Relaxed structures from a DFT study of the reaction Ni(acac)* → Ni* + acac* on Al/Ni-terminated NiAl(110) precovered with 6.4 O per nm²

They can include metastable forms and reference structures, such as a clean host or a free molecule. Learned potentials proposed many of the starting structures, and made any amorphous part.

A slab (Al32Ni32O6), relaxed in rev-vdW-DF2 with the first 32 atoms held:
70
Lattice="9.9787 0 0 -3.3262 9.408 0 0 0 25" pbc="T T F"
Ni 0 0 6
Al 2.495 0 6
Ni 4.989 0 6
Al 7.484 0 6
Al -0.832 2.352 6
Ni 1.663 2.352 6
Al 4.158 2.352 6
Ni 6.652 2.352 6
Ni -1.663 4.704 6
Al 0.832 4.704 6
Ni 3.326 4.704 6
Al 5.821 4.704 6
Al -2.495 7.056 6
Ni 0 7.056 6
Al 2.495 7.056 6
Ni 4.989 7.056 6
Al 0.832 1.176 8.037
Ni 3.326 1.176 8.037
Al 5.821 1.176 8.037
Ni 8.316 1.176 8.037
Ni 0 3.528 8.037
Al 2.495 3.528 8.037
Ni 4.989 3.528 8.037
Al 7.484 3.528 8.037
Al -0.832 5.88 8.037
Ni 1.663 5.88 8.037
Al 4.158 5.88 8.037
Ni 6.653 5.88 8.037
Ni -1.663 8.232 8.037
Al 0.832 8.232 8.037
Ni 3.326 8.232 8.037
Al 5.821 8.232 8.037
Al 2.468 0.026 10.021
Al 7.472 0.009 10.019
Al 4.135 2.368 10.037
Al 9.133 2.373 10.04
Al 5.788 4.721 10.021
Al 2.471 7.063 10.04
Al 7.452 7.079 9.989
Ni 4.995 0.026 10.07
Ni 9.954 0.019 10.069
Ni 6.63 2.338 10.07
Ni 1.647 2.37 10.107
Al 0.806 4.723 10.054
Ni 3.304 4.714 10.107
Ni 8.283 4.705 10.069
Ni -0.012 7.086 10.069
Ni 4.963 7.073 10.069
Ni 3.174 1.259 11.911
Ni 8.167 1.252 11.883
Ni 4.86 3.644 11.911
Ni 6.636 5.937 11.874
Ni -1.722 8.228 11.874
Ni 3.206 8.347 11.883
Ni -0.241 3.687 11.964
Ni 1.433 6.055 11.964
Al -0.968 5.976 12.213
Al 7.367 3.617 12.259
Al 0.708 8.313 12.259
Al 0.779 1.217 12.447
Al 2.396 3.598 12.429
Al 4.102 5.916 12.447
Al 5.747 1.228 12.463
Al 5.851 8.211 12.518
O 4.364 0.386 13.229
O 9.349 0.436 13.201
O 0.99 2.819 13.209
O 6.081 2.813 13.229
O 2.662 5.183 13.209
O 4.368 7.505 13.201
